Relaxed structures from a DFT study of Ge on N's site at the extrinsic stacking fault on (0001) in GaN (P63mc)

They can include metastable forms and reference structures, such as a clean host or a free molecule. Learned potentials proposed many of the starting structures, and made any amorphous part.

A guest at one site (Ga132GeN131, charge -1), relaxed in r2SCAN:
264
Lattice="9.551 -5.5143 0 0 11.0286 0 0 0 28.5262" pbc="T T T"
N 7.954 -2.754 1.924
N 3.184 -0.005 1.924
N 6.372 -0.003 1.916
N 9.546 0.003 1.924
N 1.588 2.759 1.924
N 4.78 2.759 1.924
N 7.965 2.76 1.924
N 3.184 5.519 1.916
N 6.373 5.517 1.924
N 9.547 5.511 1.916
N 1.592 8.264 1.924
N 4.776 8.264 1.924
Ga 6.368 -3.677 2.581
Ga 9.542 -3.681 2.561
Ga 4.785 -0.925 2.561
Ga 7.959 -0.919 2.581
Ga 3.184 1.838 2.562
Ga 6.377 1.833 2.561
Ga 1.592 4.606 2.561
Ga 4.777 4.606 2.561
Ga 7.96 4.595 2.581
Ga 0 7.352 2.581
Ga 3.184 7.351 2.581
Ga 1.583 10.103 2.561
N 6.368 -3.676 4.523
N 9.531 -3.686 4.495
N 4.794 -0.932 4.495
N 7.959 -0.919 4.525
N 3.184 1.838 4.502
N 6.388 1.828 4.495
N 1.591 4.617 4.495
N 4.777 4.617 4.495
N 7.96 4.596 4.525
N 0 7.352 4.523
N 3.184 7.351 4.525
N 1.574 10.097 4.495
Ga 3.184 -0.034 5.104
Ga 1.563 2.774 5.104
Ga 4.805 2.774 5.103
Ga 7.957 -2.756 5.177
Ga 0.004 0.002 5.178
Ga 6.364 0.002 5.178
Ga 9.549 0.002 5.177
Ga 7.962 2.758 5.177
Ga 3.184 5.51 5.178
Ga 6.37 5.516 5.177
Ga 1.592 8.269 5.177
Ga 4.776 8.269 5.177
N 3.184 -0.065 7.012
N 1.536 2.789 7.012
N 4.832 2.789 7.012
N 7.951 -2.75 7.119
N 0.016 0.009 7.129
N 6.352 0.009 7.129
N 9.541 0.004 7.119
N 7.968 2.765 7.119
N 3.184 5.496 7.129
N 6.378 5.518 7.119
N 1.594 8.26 7.119
N 4.774 8.26 7.119
Ga 3.184 1.838 7.508
Ga 6.368 -3.676 7.771
Ga 1.613 -0.922 7.776
Ga 4.755 -0.922 7.776
Ga 7.946 -0.911 7.773
Ga 0.008 1.858 7.776
Ga 6.36 1.858 7.776
Ga 1.579 4.579 7.776
Ga 4.789 4.579 7.776
Ga 7.973 4.603 7.773
Ga 3.184 7.337 7.773
Ga 0 7.352 7.771
N 6.368 -3.676 9.719
N 9.44 -3.654 9.729
N 4.812 -1.026 9.729
N 7.929 -0.901 9.726
Ge 3.184 1.838 9.733
N 6.479 1.86 9.729
N 7.99 4.613 9.726
N 1.518 4.68 9.729
N 4.851 4.681 9.729
N 3.184 7.317 9.726
N 0 7.352 9.719
N 1.555 10.002 9.729
Ga 7.899 -2.725 10.373
Ga 0.037 0.021 10.355
Ga 6.331 0.021 10.355
Ga 9.494 0.036 10.373
Ga 8.02 2.789 10.373
Ga 3.184 5.472 10.355
Ga 6.426 5.551 10.373
Ga 1.589 8.203 10.373
Ga 4.779 8.203 10.373
Ga 3.184 -0.241 10.478
Ga 1.383 2.877 10.478
Ga 4.985 2.878 10.478
N 7.938 -2.739 12.34
N 0.015 0.008 12.323
N 6.353 0.008 12.323
N 9.525 0.009 12.34
N 7.981 2.775 12.34
N 3.184 5.498 12.323
N 6.394 5.524 12.34
N 1.597 8.244 12.34
N 4.771 8.244 12.34
N 3.184 -0.077 12.444
N 1.526 2.795 12.444
N 4.842 2.795 12.444
Ga 7.978 -4.579 12.967
Ga 6.344 -1.83 12.967
Ga 9.501 -1.809 13.029
Ga 1.6 0.924 12.973
Ga 4.768 0.924 12.973
Ga 7.94 0.935 12.967
Ga 3.184 3.667 12.973
Ga 6.418 3.705 13.029
Ga 1.587 6.409 12.967
Ga 4.78 6.409 12.967
Ga 3.184 9.132 13.029
Ga 0.024 9.199 12.967
N 7.968 -4.588 14.931
N 6.357 -1.834 14.93
N 1.591 0.918 14.946
N 4.777 0.918 14.946
N 7.951 0.926 14.93
N 3.184 3.677 14.946
N 1.59 6.422 14.93
N 4.778 6.422 14.93
N 0.011 9.194 14.931
N 9.526 -1.824 14.977
N 6.393 3.691 14.977
N 3.184 9.161 14.977
Ga 6.368 -3.676 15.557
Ga 1.598 -0.919 15.574
Ga 4.77 -0.919 15.574
Ga 7.938 -0.907 15.581
Ga 0.004 1.843 15.574
Ga 3.184 1.838 15.57
Ga 6.364 1.843 15.574
Ga 1.589 4.589 15.574
Ga 4.778 4.589 15.574
Ga 7.981 4.607 15.581
Ga 3.184 7.327 15.581
Ga 0 7.352 15.557
N 6.368 -3.676 17.518
N 1.593 -0.92 17.532
N 4.775 -0.92 17.532
N 7.95 -0.914 17.535
N 0 1.839 17.532
N 3.184 1.838 17.531
N 6.368 1.839 17.532
N 1.591 4.595 17.532
N 4.777 4.595 17.532
N 7.968 4.6 17.536
N 3.184 7.342 17.535
N 0 7.352 17.518
Ga 7.957 -2.756 18.159
Ga 0.006 0.003 18.168
Ga 3.184 0 18.163
Ga 6.362 0.003 18.168
Ga 9.549 0.001 18.159
Ga 1.592 2.757 18.163
Ga 4.776 2.757 18.163
Ga 7.961 2.758 18.159
Ga 3.184 5.508 18.168
Ga 6.37 5.515 18.159
Ga 1.592 8.269 18.159
Ga 4.776 8.269 18.159
N 4.776 -2.758 20.112
N 7.959 -2.757 20.112
N 0.002 0.001 20.119
N 3.184 0 20.116
N 6.366 0.001 20.119
N 1.592 2.757 20.116
N 4.776 2.757 20.116
N 7.96 2.757 20.112
N 0 5.515 20.112
N 3.184 5.512 20.119
N 6.368 5.515 20.112
N 1.592 8.27 20.112
Ga 6.368 -3.676 20.746
Ga 1.593 -0.92 20.748
Ga 4.775 -0.92 20.748
Ga 7.959 -0.919 20.746
Ga 0 1.839 20.748
Ga 3.184 1.838 20.748
Ga 6.368 1.839 20.748
Ga 1.591 4.595 20.748
Ga 4.777 4.595 20.748
Ga 7.96 4.595 20.746
Ga 0 7.352 20.746
Ga 3.184 7.351 20.746
N 6.368 -3.676 22.696
N 1.593 -0.92 22.697
N 4.775 -0.92 22.697
N 7.959 -0.919 22.696
N 0 1.838 22.697
N 3.184 1.838 22.698
N 6.368 1.838 22.697
N 1.592 4.595 22.697
N 4.776 4.595 22.697
N 7.96 4.595 22.696
N 0 7.352 22.696
N 3.184 7.352 22.696
Ga 4.776 -2.758 23.333
Ga 7.959 -2.757 23.333
Ga 0 0 23.333
Ga 3.184 0 23.334
Ga 6.367 0 23.333
Ga 1.592 2.757 23.334
Ga 4.776 2.757 23.334
Ga 7.96 2.757 23.333
Ga 0 5.514 23.333
Ga 3.184 5.514 23.333
Ga 6.368 5.514 23.333
Ga 1.592 8.271 23.333
N 4.776 -2.758 25.279
N 7.959 -2.758 25.279
N 0 0 25.28
N 3.184 0 25.281
N 6.367 0 25.28
N 1.592 2.757 25.281
N 4.776 2.757 25.281
N 7.96 2.757 25.279
N 0 5.514 25.279
N 3.184 5.514 25.28
N 6.368 5.514 25.279
N 1.592 8.271 25.279
Ga 6.368 -3.677 25.919
Ga 1.592 -0.92 25.92
Ga 4.776 -0.92 25.92
Ga 7.96 -0.92 25.918
Ga 0 1.838 25.92
Ga 3.184 1.838 25.922
Ga 6.368 1.838 25.92
Ga 1.592 4.595 25.92
Ga 4.776 4.595 25.92
Ga 7.959 4.595 25.918
Ga 0 7.352 25.919
Ga 3.184 7.352 25.918
N 6.368 -3.677 27.863
N 9.55 -3.676 27.864
N 4.776 -0.921 27.864
N 7.96 -0.92 27.861
N 3.184 1.838 27.866
N 6.369 1.838 27.864
N 1.591 4.596 27.864
N 4.777 4.596 27.864
N 7.959 4.594 27.861
N 0 7.352 27.863
N 3.184 7.353 27.861
N 1.592 10.107 27.864
Ga 7.957 -2.756 28.509
Ga 3.184 -0.002 28.508
Ga 6.37 -0.002 28.504
Ga 9.549 0.001 28.509
Ga 1.591 2.758 28.508
Ga 4.777 2.758 28.508
Ga 7.962 2.758 28.509
Ga 3.184 5.516 28.504
Ga 6.37 5.515 28.509
Ga 9.549 5.512 28.504
Ga 1.592 8.268 28.509
Ga 4.776 8.268 28.509

A guest at one site (Ga132GeN131, charge -1), relaxed in r2SCAN:
264
Lattice="9.551 -5.5143 0 0 11.0286 0 0 0 28.5262" pbc="T T T"
Ga 4.789 -2.765 0.001
Ga 7.979 -2.755 -0.001
Ga 3.177 -0.018 -0.001
Ga 4.764 2.75 0.001
Ga 1.573 2.759 -0.001
Ga 7.949 2.772 -0.001
Ga 0.001 5.528 0.001
Ga 6.376 5.496 -0.001
Ga 1.604 8.287 -0.001
Ge 0.001 0 1.933
N 6.368 0 1.94
N 3.184 5.514 1.94
N 4.804 -2.773 1.956
N 7.919 -2.652 1.952
N 3.296 -0.018 1.952
N 4.748 2.741 1.956
N 7.889 2.668 1.952
N 1.634 2.863 1.952
N 0.001 5.546 1.956
N 6.256 5.497 1.952
N 1.663 8.183 1.952
Ga 6.402 -3.696 2.591
Ga 4.837 -0.945 2.599
Ga 7.952 -0.854 2.599
Ga 3.15 1.818 2.591
Ga 6.315 1.798 2.599
Ga 4.716 4.569 2.599
Ga 1.6 4.66 2.599
Ga 3.237 7.313 2.599
Ga 0.001 7.392 2.591
Ga 1.8 -1.039 2.688
Ga 0.001 2.077 2.688
Ga 7.753 4.475 2.688
N 6.376 -3.681 4.56
N 1.655 -0.956 4.649
N 4.793 -0.927 4.563
N 7.958 -0.901 4.563
N 3.176 1.833 4.56
N 6.353 1.827 4.563
N 0.001 1.91 4.649
N 1.595 4.613 4.563
N 4.76 4.588 4.563
N 7.897 4.559 4.649
N 3.199 7.341 4.563
N 0.001 7.361 4.56
Ga 0.001 0 5.116
Ga 4.783 -2.762 5.194
Ga 7.943 -2.735 5.225
Ga 3.212 0.003 5.225
Ga 6.368 0 5.206
Ga 7.949 2.731 5.225
Ga 1.609 2.779 5.225
Ga 4.769 2.753 5.194
Ga 0.001 5.522 5.194
Ga 3.184 5.514 5.206
Ga 6.34 5.517 5.225
Ga 1.603 8.246 5.225
N 0.001 0 7.12
N 4.775 -2.756 7.156
N 7.946 -2.749 7.177
N 3.198 0.007 7.177
N 6.368 0 7.162
N 7.959 2.741 7.177
N 1.606 2.765 7.177
N 4.778 2.758 7.156
N 0.001 5.512 7.156
N 3.184 5.514 7.162
N 6.354 5.522 7.177
N 1.593 8.256 7.177
Ga 6.362 -3.673 7.801
Ga 1.588 -0.916 7.765
Ga 4.78 -0.922 7.796
Ga 7.96 -0.914 7.796
Ga 0.001 1.832 7.765
Ga 3.191 1.842 7.801
Ga 6.364 1.836 7.796
Ga 1.592 4.6 7.796
Ga 4.772 4.592 7.796
Ga 7.965 4.598 7.765
Ga 0.001 7.345 7.801
Ga 3.189 7.35 7.796
N 1.592 -0.919 9.731
N 4.779 -0.922 9.75
N 7.961 -0.916 9.75
N 0.001 1.837 9.731
N 6.365 1.837 9.75
N 1.591 4.598 9.75
N 4.774 4.592 9.75
N 7.961 4.595 9.731
N 3.188 7.351 9.75
N 6.367 -3.676 9.753
N 3.186 1.839 9.753
N 0.001 7.35 9.753
Ga 4.777 -2.758 10.381
Ga 7.963 -2.758 10.369
Ga 0.001 0 10.361
Ga 3.182 -0.003 10.369
Ga 6.368 0 10.378
Ga 1.589 2.756 10.369
Ga 4.775 2.756 10.381
Ga 7.959 2.76 10.369
Ga 0.001 5.515 10.381
Ga 3.184 5.514 10.378
Ga 6.371 5.511 10.369
Ga 1.593 8.275 10.369
N 4.777 -2.758 12.333
N 7.961 -2.758 12.326
N 0.001 0 12.32
N 3.183 -0.002 12.326
N 6.368 0 12.332
N 1.591 2.757 12.326
N 4.776 2.757 12.333
N 7.959 2.758 12.326
N 0.001 5.515 12.333
N 3.184 5.514 12.332
N 6.369 5.513 12.326
N 1.593 8.273 12.326
Ga 7.961 -4.596 12.959
Ga 3.184 -1.838 12.963
Ga 6.37 -1.839 12.963
Ga 1.591 0.918 12.959
Ga 4.774 0.917 12.963
Ga 7.96 0.921 12.963
Ga 0.001 3.675 12.963
Ga 3.182 3.675 12.963
Ga 6.369 3.676 12.963
Ga 1.593 6.435 12.963
Ga 4.778 6.432 12.963
Ga 0.001 9.192 12.959
N 7.96 -4.596 14.912
N 3.184 -1.838 14.915
N 6.369 -1.839 14.915
N 1.592 0.918 14.912
N 4.775 0.918 14.915
N 7.96 0.92 14.915
N 0.001 3.676 14.915
N 3.183 3.675 14.915
N 6.368 3.676 14.915
N 1.592 6.434 14.915
N 4.777 6.433 14.915
N 0.001 9.191 14.912
Ga 6.369 -3.677 15.551
Ga 1.592 -0.919 15.551
Ga 4.776 -0.92 15.551
Ga 7.96 -0.919 15.551
Ga 0.001 1.837 15.551
Ga 3.183 1.837 15.551
Ga 6.367 1.838 15.551
Ga 1.592 4.595 15.551
Ga 4.776 4.595 15.551
Ga 7.96 4.595 15.551
Ga 0.001 7.353 15.551
Ga 3.185 7.352 15.551
N 6.369 -3.677 17.5
N 1.592 -0.919 17.5
N 4.776 -0.919 17.499
N 7.96 -0.919 17.499
N 0.001 1.838 17.5
N 3.184 1.837 17.5
N 6.368 1.838 17.499
N 1.593 4.595 17.499
N 4.776 4.595 17.499
N 7.96 4.595 17.5
N 0.001 7.353 17.5
N 3.184 7.352 17.499
Ga 4.776 -2.757 18.141
Ga 7.96 -2.757 18.143
Ga 0.001 0 18.144
Ga 3.185 -0.001 18.143
Ga 6.368 0 18.142
Ga 1.592 2.758 18.143
Ga 4.776 2.757 18.141
Ga 7.959 2.757 18.143
Ga 0.001 5.514 18.141
Ga 3.184 5.514 18.142
Ga 6.367 5.513 18.143
Ga 1.593 8.271 18.143
N 4.775 -2.757 20.083
N 7.96 -2.756 20.087
N 0.001 0 20.089
N 3.186 -0.001 20.087
N 6.368 0 20.085
N 1.593 2.759 20.087
N 4.777 2.757 20.083
N 7.958 2.756 20.087
N 0.001 5.513 20.083
N 3.184 5.514 20.085
N 6.366 5.513 20.087
N 1.594 8.27 20.087
Ga 6.366 -3.675 20.726
Ga 1.594 -0.92 20.73
Ga 4.779 -0.921 20.731
Ga 7.96 -0.916 20.731
Ga 0.001 1.84 20.73
Ga 3.186 1.839 20.726
Ga 6.365 1.836 20.731
Ga 1.592 4.598 20.731
Ga 4.773 4.593 20.731
Ga 7.958 4.594 20.73
Ga 0.001 7.35 20.726
Ga 3.187 7.351 20.731
N 6.363 -3.674 22.664
N 1.597 -0.922 22.673
N 4.782 -0.923 22.672
N 7.96 -0.912 22.672
N 0.001 1.843 22.673
N 3.189 1.841 22.664
N 6.362 1.835 22.672
N 1.592 4.602 22.672
N 4.77 4.591 22.672
N 7.955 4.592 22.673
N 0.001 7.347 22.664
N 3.19 7.349 22.672
Ga 4.776 -2.758 23.329
Ga 7.95 -2.751 23.309
Ga 0.001 0 23.31
Ga 3.194 0.005 23.309
Ga 6.368 0 23.33
Ga 7.959 2.746 23.309
Ga 1.602 2.763 23.309
Ga 4.776 2.757 23.329
Ga 0.001 5.514 23.329
Ga 3.184 5.514 23.33
Ga 6.358 5.519 23.309
Ga 1.593 8.26 23.309
N 7.94 -2.744 25.243
N 3.205 0.01 25.243
N 7.958 2.733 25.243
N 1.612 2.77 25.243
N 6.347 5.524 25.243
N 1.594 8.248 25.243
N 4.777 -2.758 25.273
N 0.001 0 25.251
N 6.368 0 25.273
N 4.776 2.757 25.273
N 0.001 5.514 25.273
N 3.184 5.514 25.273
Ga 1.623 -0.937 25.849
Ga 0.001 1.873 25.849
Ga 7.929 4.577 25.849
Ga 6.371 -3.678 25.927
Ga 4.779 -0.921 25.927
Ga 7.96 -0.917 25.927
Ga 3.181 1.836 25.927
Ga 6.366 1.836 25.927
Ga 1.593 4.598 25.927
Ga 4.774 4.594 25.927
Ga 0.001 7.355 25.927
Ga 3.187 7.351 25.927
N 1.651 -0.953 27.757
N 0.001 1.905 27.757
N 7.901 4.561 27.757
N 6.382 -3.685 27.878
N 4.784 -0.927 27.87
N 7.963 -0.908 27.87
N 3.17 1.83 27.878
N 6.357 1.835 27.87
N 1.59 4.606 27.87
N 4.768 4.587 27.87
N 3.195 7.349 27.87
N 0.001 7.368 27.878
Ga 0.001 0 28.24
Ga 6.368 0 28.519
Ga 3.184 5.514 28.519

A guest at one site (Ga132GeN131, charge -1), relaxed in r2SCAN:
264
Lattice="9.551 -5.5143 0 0 11.0286 0 0 0 28.5262" pbc="T T T"
Ga 7.898 -2.731 0.007
Ga 0.034 0.02 -0.001
Ga 6.333 0.02 -0.001
Ga 9.498 0.039 0.006
Ga 8.02 2.783 0.006
Ga 3.184 5.475 -0.001
Ga 6.42 5.554 0.007
Ga 1.584 8.206 0.007
Ga 4.783 8.206 0.006
Ga 3.183 -0.239 0.096
Ga 1.385 2.876 0.096
Ga 4.983 2.877 0.096
N 7.942 -2.75 1.971
N 0.008 0.005 1.968
N 6.359 0.005 1.968
N 9.536 0.011 1.971
N 7.976 2.765 1.971
N 3.184 5.505 1.968
N 6.382 5.525 1.971
N 1.59 8.253 1.971
N 4.777 8.254 1.971
N 3.183 -0.072 2.057
N 1.529 2.793 2.057
N 4.838 2.793 2.057
Ga 3.184 1.838 2.524
Ga 6.367 -3.676 2.614
Ga 9.523 -3.679 2.632
Ga 4.792 -0.941 2.632
Ga 7.952 -0.915 2.602
Ga 6.395 1.835 2.632
Ga 1.581 4.621 2.632
Ga 4.786 4.621 2.632
Ga 7.966 4.599 2.602
Ga 3.184 7.344 2.602
Ga 0 7.352 2.614
Ga 1.575 10.087 2.632
N 3.184 1.838 4.527
N 6.367 -3.676 4.57
N 9.537 -3.684 4.585
N 4.789 -0.927 4.585
N 7.961 -0.92 4.564
N 6.381 1.831 4.585
N 1.591 4.611 4.585
N 4.776 4.611 4.585
N 7.957 4.594 4.564
N 0 7.353 4.57
N 3.184 7.354 4.564
N 1.578 10.101 4.585
Ga 7.955 -2.754 5.204
Ga 3.184 0.006 5.172
Ga 6.374 -0.004 5.209
Ga 9.547 0.002 5.204
Ga 1.597 2.754 5.172
Ga 4.77 2.754 5.172
Ga 7.963 2.76 5.204
Ga 3.184 5.522 5.209
Ga 6.372 5.516 5.204
Ga 9.544 5.511 5.209
Ga 1.592 8.267 5.204
Ga 4.775 8.267 5.204
N 3.184 0.001 7.138
N 1.592 2.757 7.138
N 4.775 2.757 7.138
N 7.957 -2.755 7.157
N 6.369 -0.001 7.16
N 9.548 0.001 7.157
N 7.961 2.76 7.157
N 3.184 5.516 7.16
N 6.371 5.515 7.157
N 9.549 5.513 7.16
N 1.593 8.268 7.157
N 4.774 8.268 7.157
Ga 6.367 -3.676 7.788
Ga 1.595 -0.918 7.778
Ga 4.772 -0.918 7.778
Ga 7.958 -0.919 7.79
Ga 0.003 1.841 7.778
Ga 3.184 1.838 7.771
Ga 6.365 1.841 7.778
Ga 1.591 4.592 7.778
Ga 4.776 4.592 7.778
Ga 7.96 4.596 7.79
Ga 0 7.352 7.788
Ga 3.184 7.352 7.79
N 6.367 -3.676 9.739
N 1.593 -0.919 9.733
N 4.774 -0.919 9.733
N 7.959 -0.919 9.74
N 0.001 1.839 9.733
N 3.184 1.838 9.728
N 6.367 1.839 9.733
N 1.591 4.594 9.733
N 4.776 4.594 9.733
N 7.959 4.595 9.74
N 0 7.353 9.739
N 3.184 7.353 9.74
Ga 4.775 -2.756 10.368
Ga 7.96 -2.758 10.368
Ga 0.002 0.001 10.365
Ga 3.184 0.002 10.364
Ga 6.366 0.001 10.365
Ga 1.593 2.757 10.364
Ga 4.774 2.757 10.364
Ga 7.958 2.757 10.368
Ga 0.001 5.514 10.368
Ga 3.184 5.513 10.365
Ga 6.366 5.514 10.368
Ga 1.592 8.273 10.368
N 4.776 -2.756 12.319
N 7.96 -2.757 12.319
N 0.001 0 12.318
N 3.184 0.001 12.317
N 6.367 0 12.318
N 1.593 2.757 12.317
N 4.775 2.757 12.317
N 7.959 2.757 12.319
N 0.001 5.514 12.319
N 3.184 5.514 12.318
N 6.367 5.514 12.319
N 1.592 8.272 12.319
Ga 7.959 -4.596 12.956
Ga 3.184 -1.837 12.955
Ga 6.368 -1.838 12.956
Ga 1.592 0.919 12.956
Ga 4.775 0.919 12.956
Ga 7.959 0.919 12.956
Ga 0.001 3.676 12.955
Ga 3.184 3.676 12.956
Ga 6.366 3.676 12.955
Ga 1.592 6.434 12.956
Ga 4.775 6.434 12.956
Ga 0 9.191 12.956
N 7.959 -4.595 14.904
N 3.184 -1.837 14.904
N 6.367 -1.838 14.904
N 1.592 0.919 14.906
N 4.775 0.919 14.906
N 7.959 0.919 14.904
N 0.001 3.676 14.904
N 3.184 3.676 14.906
N 6.366 3.676 14.904
N 1.592 6.433 14.904
N 4.775 6.433 14.904
N 0 9.191 14.904
Ga 6.367 -3.676 15.545
Ga 1.592 -0.919 15.546
Ga 4.775 -0.919 15.546
Ga 7.96 -0.919 15.544
Ga -0.001 1.838 15.546
Ga 3.184 1.838 15.547
Ga 6.368 1.838 15.546
Ga 1.591 4.596 15.546
Ga 4.776 4.596 15.546
Ga 7.958 4.595 15.544
Ga 0 7.352 15.545
Ga 3.184 7.353 15.544
N 6.367 -3.676 17.49
N 9.549 -3.676 17.492
N 4.776 -0.921 17.492
N 7.96 -0.92 17.488
N 3.184 1.838 17.494
N 6.369 1.839 17.492
N 1.59 4.596 17.492
N 4.777 4.596 17.492
N 7.958 4.595 17.488
N 0 7.352 17.49
N 3.184 7.354 17.488
N 1.591 10.108 17.492
Ga 7.956 -2.755 18.138
Ga 3.184 -0.002 18.138
Ga 6.369 -0.001 18.134
Ga 9.548 0.001 18.138
Ga 1.59 2.758 18.138
Ga 4.777 2.758 18.138
Ga 7.962 2.759 18.138
Ga 3.184 5.517 18.134
Ga 6.37 5.516 18.138
Ga 9.549 5.513 18.134
Ga 1.592 8.268 18.138
Ga 4.775 8.268 18.138
N 7.953 -2.754 20.08
N 3.184 -0.005 20.08
N 6.372 -0.003 20.072
N 9.545 0.003 20.08
N 1.587 2.76 20.08
N 4.78 2.76 20.08
N 7.965 2.761 20.08
N 3.184 5.52 20.072
N 6.373 5.517 20.08
N 9.546 5.511 20.072
N 1.592 8.265 20.08
N 4.775 8.265 20.08
Ga 6.367 -3.676 20.738
Ga 9.541 -3.681 20.717
Ga 4.785 -0.925 20.717
Ga 7.959 -0.919 20.737
Ga 3.184 1.838 20.718
Ga 6.377 1.833 20.717
Ga 1.591 4.606 20.717
Ga 4.776 4.606 20.717
Ga 7.959 4.595 20.737
Ga 0 7.352 20.738
Ga 3.184 7.352 20.737
Ga 1.582 10.103 20.717
N 6.367 -3.676 22.68
N 9.53 -3.687 22.651
N 4.795 -0.932 22.651
N 7.959 -0.919 22.681
N 3.184 1.838 22.658
N 6.388 1.828 22.651
N 1.59 4.619 22.651
N 4.777 4.619 22.651
N 7.959 4.595 22.681
N 0 7.352 22.68
N 3.184 7.352 22.681
N 1.572 10.096 22.651
Ga 7.957 -2.756 23.334
Ga 0.003 0.002 23.334
Ga 3.184 -0.036 23.257
Ga 6.364 0.002 23.334
Ga 9.549 0.002 23.334
Ga 1.561 2.775 23.257
Ga 4.806 2.775 23.257
Ga 7.962 2.758 23.334
Ga 3.184 5.511 23.334
Ga 6.37 5.516 23.334
Ga 1.592 8.269 23.334
Ga 4.776 8.269 23.334
N 3.184 -0.068 25.165
N 1.533 2.791 25.165
N 4.834 2.791 25.165
N 7.951 -2.749 25.277
N 0.014 0.008 25.285
N 6.353 0.008 25.285
N 9.54 0.003 25.277
N 7.967 2.765 25.277
N 3.184 5.498 25.285
N 6.378 5.517 25.277
N 1.594 8.26 25.277
N 4.773 8.261 25.277
Ga 3.184 1.838 25.647
Ga 6.367 -3.676 25.927
Ga 1.611 -0.921 25.933
Ga 4.756 -0.921 25.933
Ga 7.947 -0.912 25.934
Ga 0.008 1.856 25.933
Ga 6.36 1.856 25.933
Ga 1.581 4.58 25.933
Ga 4.787 4.58 25.933
Ga 7.972 4.602 25.934
Ga 3.184 7.338 25.934
Ga 0 7.352 25.927
N 6.367 -3.676 27.873
N 9.439 -3.659 27.885
N 4.816 -1.024 27.885
N 7.931 -0.903 27.89
Ge 3.184 1.838 27.867
N 6.48 1.855 27.885
N 7.987 4.611 27.89
N 1.521 4.683 27.885
N 4.847 4.684 27.885
N 3.184 7.321 27.89
N 0 7.352 27.873
N 1.551 10.004 27.885
